Relaxed surfaces of Bi2Cd7Mg16Te23 (P1)

Miller indices refer to the conventional cell with roughly a = 9.2 Å, b = 13.7 Å, c = 12.9 Å, alpha = 89.8°, beta = 90.0°, gamma = 90.0°. A slab's termination, or an adsorbate's site, needn't be the most stable one. Unless it was free, the lattice is the bulk crystal's, which may come from another functional.

A (010) slab (2 Bi, 7 Cd, 16 Mg and 23 Te atoms), relaxed in r2SCAN with the first 16 atoms held:
48
Lattice="9.2418 0 0 0.0095 13.0535 0 0 0 26.0349" pbc="T T F"
Bi 2.456 8.143 11.771
Te 2.286 1.636 11.891
Te 6.957 1.622 11.869
Mg 4.681 6.489 11.941
Cd 0.13 6.621 11.893
Te 6.934 8.149 11.916
Cd 4.63 13.039 11.924
Mg 0.003 0.018 11.96
Cd 2.306 9.731 14.053
Cd 6.954 3.241 14.228
Mg 2.297 3.263 14.193
Te 4.612 4.837 14.219
Te 0.016 4.873 14.213
Mg 6.924 9.818 14.161
Te 9.213 11.444 14.211
Te 4.644 11.445 14.256
Te 2.312 8.308 6.998
Te 2.23 1.669 7.25
Te 7.002 1.687 7.192
Te 6.976 8.316 7.2
Bi 9.24 12.836 7.172
Mg 4.635 0.39 7.88
Mg 0.059 7.038 7.923
Cd 4.603 7.031 7.929
Mg 2.393 9.678 9.436
Mg 6.985 3.231 9.598
Mg 2.25 3.264 9.636
Te 4.635 4.761 9.579
Te 9.223 4.843 9.551
Mg 6.929 9.69 9.6
Te 4.665 11.367 9.585
Te 0.055 11.37 9.686
Te 2.3 1.574 16.421
Te 2.306 8.1 16.446
Te 6.926 8.095 16.373
Te 6.932 1.561 16.52
Mg 4.608 6.498 16.546
Mg 9.245 6.499 16.551
Mg 4.622 13.033 16.599
Mg 9.25 13.013 16.58
Mg 6.929 3.725 18.217
Cd 2.297 3.759 18.179
Mg 2.316 10.204 18.195
Cd 6.929 10.249 18.162
Te 4.638 5.043 18.912
Te 9.21 5.052 18.924
Te 0.028 11.524 18.916
Te 4.596 11.53 18.928

A (010) slab (2 Bi, 7 Cd, 16 Mg and 23 Te atoms), relaxed in r2SCAN with the first 16 atoms held:
48
Lattice="9.2418 0 0 0.0095 13.0535 0 0 0 26.083" pbc="T T F"
Cd 2.306 9.731 11.747
Cd 6.954 3.241 11.923
Mg 2.297 3.263 11.887
Te 4.612 4.837 11.913
Te 0.016 4.873 11.908
Mg 6.924 9.818 11.856
Te 9.213 11.444 11.906
Te 4.644 11.445 11.95
Mg 9.231 0.033 14.133
Mg 4.594 6.547 14.128
Te 6.924 8.119 14.116
Mg 4.626 0.018 14.193
Te 2.307 1.609 14.177
Mg 0.014 6.533 14.156
Te 2.303 8.14 14.181
Te 6.931 1.608 14.272
Te 9.218 4.895 7.091
Te 4.634 11.613 7.074
Te 4.651 4.895 7.178
Te 9.181 11.616 7.157
Mg 2.288 10.319 7.744
Mg 6.949 3.614 7.84
Mg 6.899 10.271 7.834
Mg 2.3 3.696 7.855
Cd 0.083 6.532 9.41
Bi 2.426 8.122 9.444
Mg 4.673 6.409 9.503
Cd 4.609 12.979 9.507
Mg 9.249 13.01 9.525
Te 6.914 8.142 9.62
Te 2.277 1.6 9.667
Te 6.945 1.56 9.668
Te 0.026 11.367 16.377
Te 4.598 11.355 16.443
Cd 2.273 3.259 16.45
Mg 6.975 3.251 16.497
Te 4.651 4.861 16.478
Te 9.213 4.926 16.509
Cd 6.904 9.641 16.494
Mg 2.344 9.666 16.506
Mg 4.611 0.359 18.194
Mg 0.008 7.041 18.247
Cd 4.617 7.035 18.222
Te 2.275 1.683 18.89
Te 6.947 1.68 18.879
Bi 9.25 12.868 18.889
Te 6.954 8.34 18.998
Te 2.292 8.362 18.968

A (100) slab (4 Bi, 14 Cd, 32 Mg and 46 Te atoms), relaxed in r2SCAN with the first 48 atoms held:
96
Lattice="13.0535 0 0 0.0163 13.845 0 0 0 30.695" pbc="T T F"
Te 11.437 5.758 11.847
Te 4.841 1.183 11.875
Te 11.448 1.219 11.903
Mg 6.551 3.398 11.855
Mg 0.021 3.462 11.892
Te 4.975 5.733 11.908
Cd 6.55 8.122 11.867
Mg 13.012 8.056 11.89
Te 11.466 10.344 11.914
Te 4.885 10.425 11.899
Mg 6.508 12.749 11.944
Cd 13.058 12.732 11.888
Te 1.799 8.057 14.018
Cd 9.692 5.735 14.102
Mg 9.748 10.443 14.129
Mg 9.823 1.126 14.184
Cd 3.246 1.193 14.218
Te 8.124 3.386 14.184
Te 1.613 3.542 14.196
Mg 3.367 5.699 14.187
Te 8.168 8.122 14.223
Mg 3.323 10.451 14.194
Te 1.643 12.678 14.223
Te 8.17 12.726 14.196
Te 4.879 1.178 16.521
Te 11.451 1.177 16.472
Mg 0.04 3.404 16.497
Mg 6.539 3.427 16.517
Te 11.299 5.602 16.514
Te 4.964 5.77 16.473
Bi 0.044 8.049 16.493
Mg 6.529 8.109 16.52
Te 4.88 10.361 16.483
Te 11.356 10.508 16.499
Mg 0.04 12.77 16.512
Cd 6.644 12.704 16.634
Cd 9.739 1.019 18.808
Mg 3.271 1.159 18.804
Te 1.617 3.448 18.814
Te 8.148 3.452 18.805
Cd 3.373 5.672 18.818
Te 8.195 8.041 18.782
Mg 3.362 10.479 18.808
Te 1.661 12.702 18.794
Mg 9.715 5.72 18.872
Mg 9.794 10.351 18.888
Te 1.79 8.102 18.979
Bi 8.167 12.582 18.96
Te 4.693 1.182 7.099
Te 11.378 1.209 7.051
Te 4.774 5.771 7.07
Te 4.64 10.373 7.097
Bi 0.332 8.076 7.161
Te 11.471 5.871 7.257
Te 11.471 10.259 7.268
Mg 6.046 3.434 7.808
Mg 12.717 3.422 7.837
Mg 5.987 8.12 7.8
Cd 6.143 12.706 7.853
Mg 12.614 12.764 7.879
Mg 3.327 1.148 9.492
Cd 9.777 1.055 9.456
Te 8.193 3.506 9.547
Cd 3.43 5.713 9.519
Te 8.159 8.047 9.516
Mg 3.374 10.462 9.526
Mg 9.787 5.799 9.576
Mg 9.836 10.294 9.605
Te 1.69 12.705 9.596
Te 1.693 3.453 9.654
Te 1.734 8.092 9.725
Bi 8.239 12.577 9.678
Te 11.494 5.781 21.023
Te 4.902 1.168 21.074
Te 11.522 1.213 21.085
Te 4.992 5.753 21.13
Te 11.519 10.345 21.098
Te 4.908 10.43 21.124
Mg 6.583 3.423 21.164
Mg 0.064 3.488 21.214
Cd 6.608 8.129 21.19
Cd 0.084 12.714 21.228
Mg 0.043 8.063 21.296
Mg 6.575 12.728 21.294
Mg 9.378 1.121 22.798
Cd 9.323 5.775 22.813
Mg 9.357 10.459 22.814
Cd 2.765 1.183 22.863
Mg 2.867 5.777 22.875
Mg 2.813 10.384 22.893
Te 8.058 3.422 23.51
Te 1.495 3.532 23.584
Te 1.564 8.061 23.594
Te 8.092 8.137 23.576
Te 1.528 12.68 23.644
Te 8.091 12.722 23.64

A (-111) slab (4 Bi, 14 Cd, 32 Mg and 46 Te atoms), relaxed in r2SCAN with the first 32 atoms held:
96
Lattice="15.9993 0 0 5.3598 15.7624 0 0 0 26.998" pbc="T T F"
Te 6.671 10.894 11.65
Te 14.715 10.892 11.624
Te 8.001 3.036 11.652
Te 16.002 3.071 11.663
Mg 1.251 0.604 11.906
Mg 9.397 0.619 11.861
Mg 8.033 8.443 11.949
Mg 16.026 8.416 11.975
Te 3.933 1.141 12.758
Te 11.993 1.061 12.782
Te 18.661 8.886 12.787
Te 10.663 8.972 12.755
Bi 10.71 14.26 13.045
Cd 18.693 14.329 13.015
Cd 3.961 6.31 13.145
Cd 12.009 6.466 13.065
Te 6.711 6.926 13.853
Te 14.672 6.9 13.895
Te 5.375 14.8 13.883
Te 13.571 14.794 13.917
Cd 8.003 4.432 14.148
Cd 16.164 4.424 14.197
Cd 6.549 12.235 14.164
Cd 14.77 12.159 14.159
Te 10.69 4.842 15.017
Te 17.431 12.68 14.984
Bi 2.752 4.803 15.15
Te 9.254 12.615 15.141
Mg 12.044 2.41 15.208
Mg 4.038 2.366 15.339
Mg 10.709 10.182 15.27
Mg 18.686 10.173 15.263
Te 9.361 3.714 6.975
Te 7.946 11.235 7.112
Te 15.799 11.338 7.156
Cd 11.674 2.555 7.318
Te 16.423 2.856 7.427
Cd 9.28 9.146 8.14
Cd 2.517 1.175 8.241
Te 5.256 1.469 8.213
Te 12.06 9.223 8.242
Cd 17.297 9.385 8.161
Bi 14.008 1.393 8.319
Te 4.073 9.293 8.29
Mg 20.121 14.513 9.062
Mg 12.064 15.044 9.068
Mg 13.221 7.021 9.23
Mg 5.184 7.06 9.287
Te 14.754 15.181 9.397
Te 15.971 7.102 9.484
Mg 15.802 12.578 9.52
Mg 9.295 4.541 9.56
Mg 17.123 4.575 9.634
Te 7.931 7.032 9.556
Mg 8.025 12.246 9.551
Te 6.77 14.77 9.644
Te 10.73 12.904 10.346
Te 3.821 5.004 10.54
Te 11.923 5.018 10.61
Te 18.543 12.894 10.57
Mg 5.365 2.65 10.731
Mg 12.106 10.392 10.727
Mg 4 10.446 10.79
Mg 13.387 2.635 10.895
Te 6.681 2.8 16.103
Te 14.674 2.865 16.153
Te 5.319 10.642 16.217
Te 13.343 10.712 16.187
Mg 7.913 0.341 16.445
Mg 15.84 0.31 16.365
Mg 6.661 8.092 16.382
Mg 14.479 8.099 16.375
Te 2.6 0.573 16.962
Te 10.651 0.806 17.007
Te 9.433 8.368 17.017
Te 17.281 8.475 16.989
Mg 17.453 14.149 17.43
Cd 1.957 3.159 17.624
Mg 9.461 14.053 17.63
Mg 2.892 6.198 17.734
Mg 11.149 5.348 17.757
Mg 7.043 4.626 18.122
Mg 5.601 12.677 18.079
Mg 13.621 12.688 18.096
Mg 14.846 4.729 18.245
Cd 8.609 10.476 18.37
Cd 16.636 10.596 18.439
Te 19.943 14.755 18.442
Te 5.48 6.808 18.534
Te 13.288 6.91 18.53
Te 11.97 14.758 18.476
Bi 11.392 2.603 19.228
Te 15.962 12.89 19.536
Te 17.249 4.815 19.622
Te 7.913 12.718 19.592
Te 9.274 4.569 19.676
